Relaxed structures: Fm-3m PbS(100) on P4/nmm PbBrF(001)

1 cell of PbS(100) on 1 of PbBrF(001), with [01-1] along [100]; the film is strained by −0.7% and −0.7% in the plane and +0.4% along its normal. The learned potential PET-MAD placed the film on the substrate, for up to three pairs of terminations. DFT then relaxed up to 6 Å on each side of the interface, with the rest of the substrate held and the rest of the film rigid, and the same atoms of each slab alone.

The interface (6 Br, 6 F, 14 Pb and 8 S atoms), relaxed in r2SCAN+rVV10:
34
Lattice="4.1742 0 0 0 4.1742 0 0 0 57.6" pbc="T T F"
Br 2.091 0.005 6.512
Pb 4.17 2.081 7.788
F 2.092 2.089 9.25
F 0.002 0.003 9.252
Pb 2.087 0.002 10.709
Br 0 2.087 11.921
Br 2.087 0 14.181
Pb 0 2.087 15.373
F 0 0 16.825
F 2.087 2.087 16.825
Pb 2.087 0 18.278
Br 0 2.087 19.47
Br 2.087 0 21.73
Pb 4.173 2.087 22.927
F 0 0 24.38
F 2.086 2.088 24.379
Pb 2.086 0.001 25.823
Br 4.173 2.088 27.008
S 2.074 4.173 30.215
Pb 4.16 2.086 30.287
S 4.161 2.086 33.11
Pb 2.074 4.173 33.082
S 2.075 0 36.139
Pb 4.162 2.087 36.139
Pb 2.075 0 39.124
S 4.162 2.087 39.124
S 2.075 0 42.11
Pb 4.162 2.087 42.11
Pb 2.075 0 45.094
S 4.162 2.087 45.094
Pb 4.164 2.087 48.203
S 2.079 4.173 48.252
S 4.166 2.088 50.989
Pb 2.078 4.17 51.034

The strained slab of Fm-3m PbS(100) alone (8 Pb and 8 S atoms), relaxed in r2SCAN+rVV10:
16
Lattice="4.1742 0 0 0 4.1742 0 0 0 34.56" pbc="T T F"
S 2.077 0.003 6.915
Pb 4.162 2.081 6.861
S 4.165 2.087 9.646
Pb 2.075 0.001 9.694
S 2.072 0 12.805
Pb 4.159 2.087 12.805
Pb 2.072 0 15.79
S 4.159 2.087 15.79
S 2.072 0 18.775
Pb 4.159 2.087 18.775
Pb 2.072 0 21.76
S 4.159 2.087 21.76
Pb 4.162 2.087 24.869
S 2.077 4.173 24.918
S 4.163 2.088 27.654
Pb 2.075 4.17 27.699
